Relaxed point defects in NbAgAu2Te4 (P-42m)

Each is one defect in a periodic cell, named by the atoms that it adds and removes. Nearby atoms may have rearranged, and its site needn't be the most stable one. Unless it was free, the lattice is the bulk crystal's, which may come from another functional.

One interstitial H atom (Ag6Au12HNb6Te24, charge -1), loosely relaxed in r2SCAN+rVV10:
49
Lattice="6.1892 -6.1892 6.3664 6.1892 -6.1892 -6.3664 6.1892 12.3785 0" pbc="T T T"
Au 9.262 -0.037 -6.362
Te 10.777 4.614 -4.762
Te 7.687 -4.569 -4.75
Ag 6.184 0.006 -3.209
Ag 12.296 -0.003 -3.172
Ag 12.332 6.2 -3.16
Te 10.806 -4.643 -1.634
Te 7.876 -1.614 -1.631
Te 13.901 -1.563 -1.576
Te 16.951 1.555 -1.588
Te 4.534 1.691 -1.643
Te 13.92 4.612 -1.587
Te 4.614 -4.591 -1.532
Te 1.568 -1.542 -1.528
Te 10.722 1.531 -1.529
Te 7.704 4.573 -1.528
H 5.094 -1.073 -1.265
Nb 6.067 -0.094 -0.186
Au 12.352 -9.268 -0.053
Nb 6.185 -6.182 0.017
Au 9.28 -6.193 -0.026
Nb 12.354 -6.183 -0.024
Au 6.299 -3.117 0.041
Au 12.314 -3.092 -0.002
Nb 12.33 0.007 0.016
Au 15.429 -0.01 0.022
Nb 18.527 0.013 0.021
Au 12.344 3.079 -0.019
Nb 6.165 6.177 0.014
Au 9.256 6.181 -0.002
Au 6.169 9.277 0.014
Au 3.046 0.113 0.07
Au 8.983 0.077 0.129
Au 6.24 2.809 0.09
Te 4.626 4.564 1.547
Te 10.79 -7.764 1.573
Te 7.79 -4.656 1.622
Te 13.935 -4.607 1.565
Te 4.599 -1.577 1.602
Te 10.742 -1.541 1.566
Te 13.916 1.574 1.607
Te 10.799 4.622 1.58
Te 7.734 7.745 1.614
Te 7.992 1.845 1.841
Ag 6.257 0.1 2.979
Ag 12.36 -0.038 3.198
Ag 12.364 6.17 3.199
Te 7.712 -1.537 4.728
Te 10.788 1.558 4.792

One interstitial H atom (Ag12Au24HNb12Te48, charge +1), relaxed in r2SCAN+rVV10:
97
Lattice="-6.1892 -12.3785 -6.3664 6.1892 -12.3785 6.3664 -12.3785 6.1892 6.3664" pbc="T T T"
Te -4.828 -10.701 -4.681
Ag -6.25 -12.478 -3.143
Te -1.577 -16.976 -1.595
Te -4.611 -13.97 -1.573
Te -7.762 -10.81 -1.587
Te -1.568 -10.805 -1.603
Te -10.804 -7.755 -1.599
Te -4.607 -7.74 -1.591
Te -1.547 -4.58 -1.59
Au -12.368 -9.306 -0.051
Au -3.111 -18.553 -0.028
Au -6.204 -15.48 0.005
Au -9.286 -12.391 -0.004
Nb -6.186 -12.378 0.002
Au -3.091 -12.368 -0.007
Au -6.177 -9.278 -0.015
Nb -12.377 -6.198 -0.015
Au -9.287 -6.191 -0.001
Nb -6.194 -6.182 -0.009
Au -3.091 -6.15 -0.008
Au -6.205 -3.098 -0.004
Au -15.48 -6.062 0.148
H -15.151 -4.923 1.291
Te -1.586 -20.115 1.569
Te -4.629 -17.003 1.586
Te -7.758 -13.944 1.589
Te -1.57 -13.94 1.577
Te -10.811 -10.807 1.57
Te -4.618 -10.804 1.578
Te -13.921 -7.814 1.581
Te -7.757 -7.763 1.576
Te -1.576 -7.742 1.565
Te -10.828 -4.626 1.571
Te -4.634 -4.613 1.588
Te -7.769 -1.572 1.579
Te -1.608 -1.585 1.553
Ag -6.195 -18.597 3.159
Ag 0.001 -18.567 3.173
Ag -12.401 -12.36 3.166
Ag -6.19 -12.368 3.179
Ag -0.01 -12.364 3.172
Ag -12.383 -6.205 3.177
Ag -6.199 -6.193 3.182
Ag -0.016 -6.185 3.175
Ag -12.385 0.009 3.18
Ag -6.182 -0.019 3.168
Te -7.752 -16.999 4.741
Te -10.814 -13.924 4.748
Te 4.584 -10.837 4.748
Te -7.766 1.555 4.748
Te -1.58 -17 4.768
Te 1.542 -13.962 4.755
Te -4.621 -13.945 4.766
Te -7.765 -10.805 4.778
Te -1.586 -10.807 4.769
Te -10.795 -7.751 4.781
Te -4.626 -7.762 4.775
Te 1.56 -7.757 4.761
Te -7.762 -4.625 4.786
Te -1.581 -4.617 4.774
Te -10.811 -1.56 4.77
Te -4.618 -1.579 4.772
Au -6.194 -15.472 6.345
Au -12.448 -15.429 6.27
Au 3.046 -12.389 6.344
Au -0.003 -9.286 6.344
Nb -6.193 -0.003 6.35
Nb -12.384 -12.356 6.35
Au -9.287 -12.38 6.368
Nb -6.192 -12.376 6.356
Au -3.101 -12.381 6.362
Nb -0.018 -12.379 6.351
Nb 6.114 -12.351 6.382
Au -12.377 -9.27 6.358
Au -6.194 -9.281 6.369
Nb -12.377 -6.181 6.357
Au -9.28 -6.188 6.389
Nb -6.183 -6.185 6.367
Au -3.098 -6.195 6.359
Nb -0.01 -6.19 6.355
Au -12.382 -3.082 6.353
Au -6.192 -3.094 6.362
Nb -12.372 0.017 6.357
Au -9.283 0.002 6.358
Au -12.334 3.104 6.388
Te -7.758 -13.949 7.949
Te -10.814 -10.802 7.943
Te -4.623 -10.811 7.947
Te 1.557 -10.807 7.943
Te -1.579 -7.775 7.936
Te -10.818 -4.605 7.948
Te -4.601 -4.602 7.943
Te -7.763 -1.569 7.942
Te -7.739 -7.751 7.975
Te -10.792 1.564 7.968
Ag -6.141 -6.173 9.55
Te -4.561 -7.654 11.256

One interstitial H atom (Ag12Au24HNb12Te48, atomic moments summing to 0.7 μB), relaxed in r2SCAN+rVV10:
97
Lattice="-6.1892 -12.3785 -6.3664 6.1892 -12.3785 6.3664 -12.3785 6.1892 6.3664" pbc="T T T"
Nb -6.189 -12.344 -6.322
Te -4.732 -10.727 -4.679
Ag -6.25 -12.406 -3.143
Te -1.574 -16.976 -1.584
Te -4.63 -13.943 -1.576
Te -7.787 -10.799 -1.56
Te -1.563 -10.829 -1.596
Te -10.789 -7.792 -1.634
Te -4.646 -7.729 -1.577
Te -1.555 -4.585 -1.583
Au -0.05 -21.629 -0.008
Nb -0.013 -18.552 0.006
Au -3.11 -18.546 -0.013
Au -6.2 -15.471 0.005
Au 0 -15.469 0.018
Au -9.291 -12.393 0.023
Nb -6.198 -12.368 0.01
Au -3.098 -12.372 0.007
Nb 0.001 -12.377 0.01
Au -12.342 -9.264 -0.035
Au -6.209 -9.264 0.013
Au -0.012 -9.279 -0.01
Au -9.387 -6.203 0.004
Nb -6.225 -6.172 0.012
Au -3.107 -6.15 -0.005
Au -6.209 -3.093 -0.005
Nb -12.486 -6.189 0.057
Au -15.465 -6.041 0.197
H -13.953 -5.304 0.947
Te -1.604 -20.107 1.593
Te -4.637 -17 1.59
Te -7.755 -13.946 1.605
Te -1.576 -13.943 1.595
Te -10.816 -10.811 1.588
Te -4.623 -10.79 1.583
Te 1.553 -10.793 1.598
Te -7.795 -7.74 1.59
Te -1.586 -7.744 1.568
Te -10.877 -4.619 1.601
Te -4.646 -4.609 1.598
Te -7.759 -1.561 1.592
Te -1.571 -1.583 1.577
Te -13.944 -7.941 1.654
Ag -6.178 -18.605 3.185
Ag -0.039 -18.542 3.198
Ag -12.392 -12.372 3.189
Ag -6.192 -12.353 3.185
Ag -0.002 -12.38 3.189
Ag -12.398 -6.276 3.194
Ag -6.207 -6.195 3.193
Ag -0.016 -6.191 3.177
Ag -12.404 -0.004 3.178
Ag -6.175 -0.005 3.184
Te -7.759 -16.975 4.656
Te -1.624 -16.996 4.808
Te 1.565 -13.956 4.779
Te -10.824 -13.94 4.788
Te -4.596 -13.921 4.755
Te -7.766 -10.799 4.79
Te -1.567 -10.805 4.781
Te 4.625 -10.823 4.778
Te -10.787 -7.763 4.814
Te -4.629 -7.76 4.786
Te 1.567 -7.753 4.768
Te -7.766 -4.625 4.804
Te -1.579 -4.614 4.776
Te -10.819 -1.564 4.773
Te -4.616 -1.578 4.786
Te -7.751 1.563 4.774
Au -6.178 -15.474 6.263
Au -9.289 -12.378 6.377
Nb -6.182 -12.372 6.357
Au -3.092 -12.366 6.377
Nb 0.002 -12.375 6.366
Au 3.093 -12.387 6.364
Au -6.195 -9.28 6.385
Au 0.011 -9.283 6.361
Au -9.279 -6.188 6.416
Nb -6.185 -6.186 6.383
Au -3.096 -6.192 6.365
Nb -0.008 -6.187 6.356
Au -6.186 -3.097 6.378
Nb -12.381 0.012 6.36
Au -9.282 -0.006 6.358
Nb -6.19 -0.003 6.366
Au -12.326 3.119 6.36
Te -7.74 -13.968 7.918
Te -1.571 -7.767 7.94
Te -10.816 -10.812 7.971
Te -4.625 -10.81 7.965
Te 1.577 -10.807 7.953
Te -7.735 -7.751 7.996
Te -4.607 -4.616 7.962
Te -7.761 -1.57 7.956
Te -10.803 1.56 7.957
Ag -6.13 -6.202 9.589
Te -4.517 -7.669 11.254
